Relaxed crystal structures

SrTa4O11 (P6322), relaxed in r2SCAN+rVV10:
{"group": "P6_322", "cell": {"a": 6.244, "c": 12.341}, "sites": [["Sr", "2c", "1/3", "2/3", 0.25], ["Ta", "2d", "1/3", "2/3", 0.75], ["Ta", "6g", 0.6423, 0, 0], ["O", "4f", "1/3", "2/3", 0.0347], ["O", "6g", 0.2461, 0, 0], ["O", "12i", 0.062, 0.4331, 0.6544]]}
